Relaxed point defects in TaGaIrLi (F-43m)

Each is one defect in a periodic cell, named by the atoms that it adds and removes. Nearby atoms may have rearranged, and its site needn't be the most stable one. Unless it was free, the lattice is the bulk crystal's, which may come from another functional.

One Li vacancy (Ga27Ir27Li26Ta27, charge -1), relaxed in r2SCAN+rVV10:
107
Lattice="-9.1507 0 9.1507 0 9.1507 9.1507 -9.1507 9.1507 0" pbc="T T T"
Li -1.524 1.524 1.523
Li -4.575 4.575 1.521
Li -7.625 7.626 1.523
Ta -3.05 0.008 3.048
Ta -6.101 3.057 3.049
Ga -3.049 3.05 3.049
Ta -9.151 6.108 3.047
Ga -6.1 6.101 3.049
Ga -9.15 9.151 3.052
Li -4.574 1.522 4.574
Li -7.628 4.575 4.573
Ir -4.573 4.567 4.576
Li -1.521 4.575 4.574
Li -10.685 7.615 4.583
Ir -7.623 7.617 4.577
Li -4.574 7.628 4.574
Ir -10.674 10.669 4.576
Li -7.615 10.685 4.581
Ta -6.101 0.007 6.1
Ga -6.1 3.05 6.1
Ta -9.151 3.056 6.1
Ta -3.05 3.056 6.099
Ga -9.155 6.103 6.103
Ta -6.101 6.107 6.099
Ga -3.049 6.101 6.1
Ga -12.198 9.146 6.102
Ta -9.152 9.157 6.1
Ga -6.102 9.156 6.102
Ga -9.145 12.199 6.101
Li -7.625 1.524 7.624
Li -10.684 4.581 7.615
Ir -7.623 4.568 7.626
Li -4.574 4.575 7.627
Li -13.717 7.615 7.614
Ir -10.682 7.609 7.617
Li -7.625 7.625 7.624
Ir -4.574 7.617 7.626
Li -1.523 7.625 7.625
Ir -13.723 10.669 7.625
Li -10.675 10.675 7.624
Ir -7.615 10.677 7.617
Li -4.582 10.685 7.614
Ir -10.675 13.716 7.625
Li -7.615 13.717 7.614
Ta -9.151 0.007 9.149
Ta -12.2 3.056 9.15
Ga -9.15 3.051 9.15
Ta -6.101 3.056 9.149
Ta -15.252 6.109 9.149
Ga -12.197 6.103 9.145
Ta -9.151 6.106 9.149
Ta -3.049 6.108 9.149
Ga -15.248 9.151 9.15
Ta -12.2 9.157 9.149
Ta -6.102 9.158 9.149
Ga -3.052 9.151 9.15
Ta -9.151 12.205 9.149
Ga -6.101 12.199 9.145
Ga -9.15 15.248 9.15
Ga -6.103 6.104 9.155
Ga -9.149 9.148 9.15
Ga -12.199 12.199 9.155
Ir -10.674 4.567 10.677
Li -7.615 4.581 10.684
Ir -13.723 7.617 10.677
Li -10.674 7.624 10.674
Ir -7.614 7.609 10.686
Li -4.583 7.615 10.684
Ir -16.771 10.67 10.681
Li -13.717 10.685 10.684
Ir -10.682 10.677 10.684
Li -7.624 10.675 10.674
Ir -4.574 10.668 10.677
Ir -13.725 13.72 10.658
Li -10.685 13.716 10.684
Ir -7.623 13.716 10.677
Ir -10.677 16.763 10.68
Ta -9.152 3.056 12.199
Ta -12.201 6.107 12.199
Ga -9.145 6.104 12.197
Ga -6.103 9.146 12.198
Ta -15.252 9.158 12.198
Ga -12.198 9.156 12.198
Ta -9.151 9.158 12.198
Ga -15.226 12.226 12.224
Ga -9.155 12.199 12.198
Ta -12.25 12.254 12.248
Ta -15.203 15.207 12.249
Ga -12.224 15.229 12.224
Ir -10.674 7.617 13.726
Li -7.615 7.616 13.716
Ir -13.725 10.651 13.727
Li -10.684 10.685 13.717
Ir -7.623 10.668 13.725
Ir -16.792 13.719 13.725
Ir -10.656 13.719 13.727
Ir -13.725 16.787 13.725
Ga -9.15 9.151 15.248
Ga -12.225 12.227 15.226
Ta -15.202 12.256 15.201
Ga -15.227 15.229 15.226
Ta -12.25 15.208 15.202
Ta -9.151 6.109 15.251
Ta -12.2 9.158 15.25
Ir -10.678 10.67 16.773
Ir -13.724 13.719 16.794
Ir -16.771 16.764 16.774

Li in place of one Ta atom (Ga27Ir27Li28Ta26, charge -4), relaxed in r2SCAN+rVV10:
108
Lattice="-9.1507 0 9.1507 0 9.1507 9.1507 -9.1507 9.1507 0" pbc="T T T"
Ta -3.036 3.041 0.016
Ta -6.116 6.122 0.017
Li -1.348 1.35 1.352
Li -7.8 7.802 1.354
Li -4.574 4.576 1.517
Ta -3.036 0.014 3.037
Ga -3.033 3.032 3.035
Ta -0.014 3.041 3.037
Ta -9.137 6.122 3.039
Ga -6.119 6.118 3.036
Ta -6.116 9.136 3.038
Ga -9.147 9.151 3.013
Ta -6.098 3.06 3.057
Ta -3.055 6.103 3.056
Li -4.577 1.512 4.578
Li -7.637 4.576 4.58
Ir -4.575 4.566 4.58
Li -1.514 4.576 4.576
Li -10.671 7.629 4.562
Ir -7.627 7.618 4.6
Li -4.576 7.634 4.578
Ir -10.672 10.665 4.593
Li -7.626 10.674 4.558
Ta -6.119 0.014 6.119
Ta -9.138 3.041 6.119
Ga -6.119 3.033 6.122
Ta -3.056 3.06 6.099
Ta -12.202 6.108 6.103
Ga -9.158 6.094 6.1
Ta -6.099 6.104 6.1
Ga -3.034 6.118 6.121
Ta -0.014 6.122 6.117
Ga -12.207 9.147 6.099
Ta -3.038 9.137 6.117
Ta -9.152 9.158 6.104
Ga -6.095 9.158 6.097
Ga -9.146 12.207 6.097
Ta -6.103 12.206 6.103
Li -10.674 4.558 7.63
Ir -7.628 4.587 7.632
Li -4.578 4.576 7.64
Li -13.743 7.629 7.634
Ir -10.676 7.62 7.629
Li -7.621 7.622 7.623
Ir -4.595 7.619 7.632
Ir -13.712 10.666 7.633
Li -10.682 10.683 7.623
Ir -7.625 10.671 7.628
Li -4.556 10.675 7.628
Ir -10.674 13.703 7.631
Li -7.629 13.746 7.631
Li -7.808 1.344 7.812
Li -1.357 7.797 7.799
Ta -6.118 3.041 9.141
Ga -12.206 6.095 9.147
Ta -3.038 6.121 9.141
Ga -3.01 9.152 9.15
Ga -6.095 12.207 9.148
Ga -9.153 3.01 9.153
Ta -9.153 6.109 9.153
Ga -6.097 6.095 9.161
Ga -15.291 9.151 9.159
Ta -12.201 9.158 9.153
Ga -9.152 9.153 9.153
Ta -6.103 9.158 9.153
Ga -12.208 12.207 9.159
Ta -9.152 12.205 9.153
Ga -9.151 15.29 9.154
Li -9.158 18.293 9.152
Ir -10.674 4.586 10.678
Li -7.63 4.559 10.675
Ir -13.705 7.618 10.679
Li -10.682 7.623 10.684
Ir -7.626 7.62 10.679
Li -4.561 7.63 10.674
Li -13.747 10.674 10.679
Ir -10.677 10.671 10.681
Li -7.622 10.683 10.684
Ir -4.59 10.665 10.677
Ir -13.727 13.721 10.681
Li -10.674 13.746 10.677
Ir -7.626 13.701 10.679
Ir -16.692 10.751 10.763
Ir -10.753 16.692 10.757
Ga -9.145 6.096 12.208
Ta -6.103 6.108 12.203
Ga -6.097 9.148 12.21
Ga -12.208 9.159 12.211
Ta -9.153 9.158 12.202
Ga -15.231 12.221 12.226
Ta -12.201 12.206 12.202
Ga -9.157 12.208 12.211
Ga -12.221 15.231 12.224
Ir -10.674 7.619 13.711
Li -7.632 7.63 13.745
Ir -13.726 10.676 13.73
Li -10.677 10.675 13.75
Ir -7.629 10.665 13.716
Ir -16.774 13.722 13.73
Li -13.727 13.726 13.729
Ir -10.678 13.722 13.73
Ir -13.727 16.771 13.73
Ga -12.224 12.222 15.232
Ga -15.233 15.231 15.236
Ga -9.156 9.152 15.296
Ir -10.762 10.753 16.695
Ir -16.699 16.692 16.704
Ir -13.727 13.722 16.778

One Ta vacancy (Ga27Ir27Li27Ta26, charge -5), relaxed in r2SCAN+rVV10:
107
Lattice="-9.1507 0 9.1507 0 9.1507 9.1507 -9.1507 9.1507 0" pbc="T T T"
Ta -3.013 3.016 0.039
Ta -6.135 6.138 0.038
Li -0.955 0.952 0.957
Li -8.168 8.166 0.984
Li -4.573 4.572 1.506
Ta -3.015 0.034 3.016
Ga -3.029 3.025 3.031
Ta -0.037 3.017 3.015
Ta -9.115 6.138 3.019
Ga -6.122 6.118 3.032
Ta -6.136 9.11 3.017
Ta -6.096 3.058 3.057
Ta -3.055 6.1 3.056
Ga -9.147 9.149 3.061
Li -4.576 1.499 4.577
Li -7.646 4.572 4.58
Ir -4.574 4.562 4.58
Li -1.503 4.573 4.575
Li -10.68 7.616 4.56
Ir -7.625 7.613 4.608
Li -4.575 7.64 4.578
Ir -10.673 10.662 4.605
Li -7.616 10.678 4.556
Ta -6.137 0.033 6.138
Ta -9.115 3.017 6.139
Ga -6.122 3.026 6.125
Ta -3.056 3.059 6.097
Ta -12.201 6.103 6.103
Ga -9.16 6.088 6.096
Ta -6.098 6.1 6.098
Ga -3.029 6.118 6.125
Ta -0.036 6.138 6.136
Ga -12.209 9.139 6.095
Ta -3.016 9.11 6.137
Ta -9.152 9.154 6.109
Ga -6.091 9.157 6.094
Ga -9.141 12.207 6.094
Ta -6.101 12.202 6.102
Li -10.682 4.553 7.622
Ir -7.625 4.594 7.63
Li -4.578 4.574 7.649
Li -13.744 7.616 7.625
Ir -10.675 7.616 7.629
Li -7.617 7.615 7.619
Ir -4.605 7.613 7.63
Ir -13.7 10.663 7.632
Li -10.686 10.684 7.618
Ir -7.623 10.666 7.628
Li -4.554 10.68 7.619
Ir -10.675 13.689 7.63
Li -7.619 13.743 7.621
Li -8.177 0.97 8.179
Li -0.984 8.162 8.168
Ta -6.138 3.018 9.118
Ga -12.209 6.088 9.144
Ta -3.018 6.138 9.118
Ga -3.059 9.15 9.149
Ga -6.091 12.207 9.144
Ga -9.153 3.056 9.153
Ta -9.152 6.111 9.153
Ga -6.094 6.089 9.163
Ga -15.242 9.148 9.158
Ga -9.151 9.15 9.153
Ta -12.195 9.154 9.152
Ta -6.108 9.155 9.153
Ga -12.211 12.206 9.163
Ta -9.152 12.197 9.152
Ga -9.15 15.238 9.153
Ir -10.675 4.595 10.68
Li -7.621 4.554 10.684
Ir -13.695 7.612 10.68
Li -10.685 7.615 10.687
Ir -7.625 7.616 10.679
Li -4.558 7.618 10.682
Li -13.747 10.678 10.687
Ir -10.676 10.666 10.681
Li -7.616 10.684 10.688
Ir -4.601 10.662 10.678
Ir -13.726 13.718 10.674
Li -10.682 13.743 10.685
Ir -7.625 13.688 10.68
Ir -16.686 10.753 10.767
Ir -10.757 16.683 10.761
Ga -9.141 6.089 12.211
Ta -6.102 6.103 12.202
Ga -6.093 9.139 12.212
Ga -12.21 9.157 12.213
Ta -9.151 9.155 12.196
Ga -15.226 12.22 12.229
Ta -12.201 12.202 12.203
Ga -9.16 12.207 12.213
Ga -12.223 15.224 12.225
Ir -10.675 7.613 13.7
Li -7.622 7.617 13.745
Ir -13.726 10.662 13.73
Li -10.685 10.679 13.75
Ir -7.626 10.662 13.704
Ir -16.781 13.718 13.729
Li -13.726 13.722 13.728
Ir -10.67 13.719 13.73
Ir -13.726 16.774 13.729
Ga -9.155 9.149 15.245
Ga -12.227 12.222 15.228
Ga -15.228 15.223 15.232
Ir -10.765 10.755 16.689
Ir -16.693 16.683 16.697
Ir -13.725 13.718 16.785

One Ta vacancy (Ga27Ir27Li27Ta26, charge -4, atomic moments summing to 0.7 μB), loosely relaxed in r2SCAN+rVV10:
107
Lattice="-9.1507 0 9.1507 0 9.1507 9.1507 -9.1507 9.1507 0" pbc="T T T"
Ta -3.009 3.018 0.034
Ta -6.138 6.135 0.056
Li -0.957 0.958 0.96
Li -8.157 8.165 1.016
Li -4.568 4.568 1.514
Ta -3.01 0.026 3.01
Ga -3.027 3.025 3.032
Ta -0.03 3.012 3.016
Ta -9.108 6.133 3.025
Ga -6.12 6.116 3.041
Ta -6.132 9.108 3.02
Ta -6.094 3.056 3.061
Ta -3.057 6.096 3.062
Ga -9.149 9.148 3.067
Li -4.57 1.504 4.574
Li -7.641 4.571 4.585
Ir -4.574 4.561 4.582
Li -1.509 4.569 4.573
Li -10.676 7.616 4.569
Ir -7.624 7.615 4.611
Li -4.576 7.638 4.582
Ir -10.676 10.664 4.603
Li -7.615 10.677 4.565
Ta -6.14 0.046 6.143
Ta -9.115 3.021 6.14
Ga -6.123 3.032 6.128
Ta -3.056 3.056 6.1
Ta -12.201 6.109 6.106
Ga -9.159 6.092 6.1
Ta -6.097 6.097 6.101
Ga -3.036 6.118 6.126
Ta -0.05 6.137 6.137
Ga -12.208 9.144 6.098
Ta -3.02 9.109 6.14
Ta -9.15 9.153 6.11
Ga -6.093 9.158 6.098
Ga -9.144 12.206 6.095
Ta -6.104 12.203 6.108
Li -10.679 4.563 7.622
Ir -7.627 4.601 7.633
Li -4.581 4.572 7.646
Li -13.738 7.62 7.629
Ir -10.678 7.622 7.634
Li -7.619 7.618 7.623
Ir -4.608 7.615 7.632
Ir -13.703 10.667 7.633
Li -10.685 10.684 7.622
Ir -7.627 10.671 7.633
Li -4.561 10.68 7.62
Ir -10.678 13.695 7.631
Li -7.622 13.736 7.625
Li -8.172 1.002 8.175
Li -1.014 8.163 8.158
Ta -6.137 3.022 9.122
Ga -12.206 6.092 9.148
Ta -3.021 6.133 9.115
Ga -6.091 12.206 9.149
Ga -9.143 15.22 9.149
Ga -9.156 3.067 9.158
Ta -9.152 6.111 9.154
Ga -6.097 6.093 9.163
Ga -15.226 9.145 9.155
Ta -12.196 9.156 9.156
Ga -9.152 9.152 9.156
Ta -6.107 9.156 9.154
Ga -3.066 9.152 9.153
Ga -12.211 12.208 9.166
Ta -9.153 12.196 9.156
Ir -10.675 4.598 10.684
Li -7.62 4.563 10.684
Ir -13.699 7.613 10.687
Li -10.687 7.618 10.69
Ir -7.628 7.622 10.684
Li -4.566 7.617 10.679
Li -13.744 10.683 10.693
Ir -10.678 10.669 10.685
Li -7.618 10.684 10.69
Ir -4.596 10.665 10.682
Ir -13.729 13.727 10.675
Li -10.684 13.741 10.689
Ir -7.624 13.691 10.687
Ir -16.686 10.751 10.765
Ir -10.746 16.686 10.751
Ga -9.143 6.094 12.211
Ta -6.102 6.108 12.205
Ga -6.095 9.143 12.212
Ga -12.212 9.161 12.217
Ta -9.154 9.157 12.201
Ga -15.23 12.225 12.232
Ta -12.201 12.206 12.206
Ga -9.161 12.208 12.217
Ga -12.222 15.229 12.226
Ir -10.679 7.614 13.708
Li -7.625 7.622 13.742
Ir -13.729 10.667 13.733
Li -10.69 10.683 13.75
Ir -7.624 10.665 13.709
Ir -16.786 13.733 13.737
Li -13.729 13.726 13.733
Ir -10.671 13.727 13.733
Ir -13.734 16.784 13.738
Ga -9.152 9.149 15.23
Ga -12.228 12.226 15.235
Ga -15.239 15.237 15.243
Ir -10.761 10.753 16.691
Ir -16.721 16.706 16.73
Ir -13.734 13.734 16.791

Li in place of one Ta atom (Ga27Ir27Li28Ta26, charge -3, atomic moments summing to 0.7 μB), loosely relaxed in r2SCAN+rVV10:
108
Lattice="-9.1507 0 9.1507 0 9.1507 9.1507 -9.1507 9.1507 0" pbc="T T T"
Li -0.049 0.049 0.047
Ta -6.116 6.125 0.023
Li -1.378 1.383 1.376
Li -7.802 7.811 1.352
Li -4.57 4.574 1.516
Ta -3.032 0.002 3.028
Ga -3.031 3.035 3.03
Ta -9.131 6.121 3.036
Ga -6.117 6.119 3.037
Ta -6.113 9.135 3.035
Ga -9.146 9.153 3.007
Ta -6.095 3.061 3.05
Ta -3.055 6.102 3.053
Li -4.57 1.518 4.568
Li -7.632 4.576 4.577
Ir -4.573 4.567 4.575
Li -1.516 4.575 4.568
Li -10.666 7.628 4.563
Ir -7.625 7.622 4.593
Li -4.575 7.633 4.575
Ir -10.671 10.668 4.579
Li -7.622 10.674 4.559
Ta -6.119 0.028 6.115
Ta -9.136 3.042 6.114
Ga -6.117 3.039 6.117
Ta -3.051 3.06 6.093
Ta -12.2 6.113 6.099
Ga -9.154 6.099 6.096
Ta -6.096 6.104 6.095
Ga -3.037 6.12 6.117
Ta -0.023 6.125 6.114
Ta -3.038 9.138 6.111
Ga -12.202 9.153 6.094
Ta -9.15 9.158 6.094
Ga -6.094 9.16 6.094
Ga -9.147 12.208 6.091
Li -10.67 4.567 7.622
Ir -7.628 4.589 7.627
Li -4.578 4.576 7.632
Li -13.735 7.634 7.628
Ir -10.675 7.627 7.627
Li -7.621 7.626 7.619
Ir -4.59 7.623 7.627
Ir -13.713 10.67 7.627
Li -10.679 10.684 7.619
Ir -7.627 10.675 7.626
Li -4.561 10.675 7.62
Ir -10.676 13.712 7.625
Li -7.627 13.739 7.626
Li -7.811 1.357 7.81
Li -1.364 7.806 7.794
Ta -6.116 3.043 9.138
Ga -12.203 6.1 9.145
Ta -9.151 6.108 9.148
Ta -3.038 6.12 9.134
Ga -15.267 9.151 9.149
Ga -9.151 9.156 9.149
Ta -6.098 9.159 9.147
Ga -3.012 9.157 9.146
Ta -9.152 12.21 9.15
Ga -6.093 12.208 9.145
Ga -9.142 15.271 9.141
Ta -12.185 3.045 9.152
Ga -9.156 3.019 9.152
Ga -6.098 6.1 9.153
Ta -12.201 9.16 9.151
Ga -12.206 12.21 9.155
Ir -10.673 4.586 10.675
Li -7.626 4.568 10.667
Ir -13.713 7.619 10.678
Li -10.682 7.625 10.68
Ir -7.628 7.627 10.675
Li -4.566 7.629 10.664
Li -13.74 10.68 10.679
Ir -10.675 10.673 10.676
Li -7.621 10.686 10.678
Ir -4.582 10.668 10.673
Ir -13.729 13.729 10.674
Li -10.675 13.744 10.675
Ir -7.623 13.711 10.677
Ir -10.746 16.694 10.745
Ir -16.69 10.748 10.753
Ta -9.153 3.044 12.181
Ga -9.146 6.101 12.201
Ta -6.102 6.113 12.198
Ga -12.207 9.161 12.206
Ta -9.153 9.16 12.199
Ga -6.097 9.152 12.201
Ga -15.231 12.226 12.221
Ta -12.2 12.211 12.198
Ga -9.157 12.21 12.206
Ga -12.22 15.234 12.218
Ir -10.676 7.62 13.715
Li -7.631 7.635 13.734
Ir -13.729 10.679 13.726
Li -10.681 10.682 13.739
Ir -7.625 10.67 13.714
Ir -16.777 13.737 13.732
Li -13.728 13.73 13.727
Ir -10.675 13.729 13.728
Ir -13.734 16.783 13.732
Ga -12.224 12.227 15.23
Ga -15.241 15.248 15.239
Ga -9.154 9.154 15.266
Ta -15.254 12.209 15.252
Ir -10.756 10.752 16.688
Ir -16.726 16.719 16.73
Ir -13.734 13.738 16.776
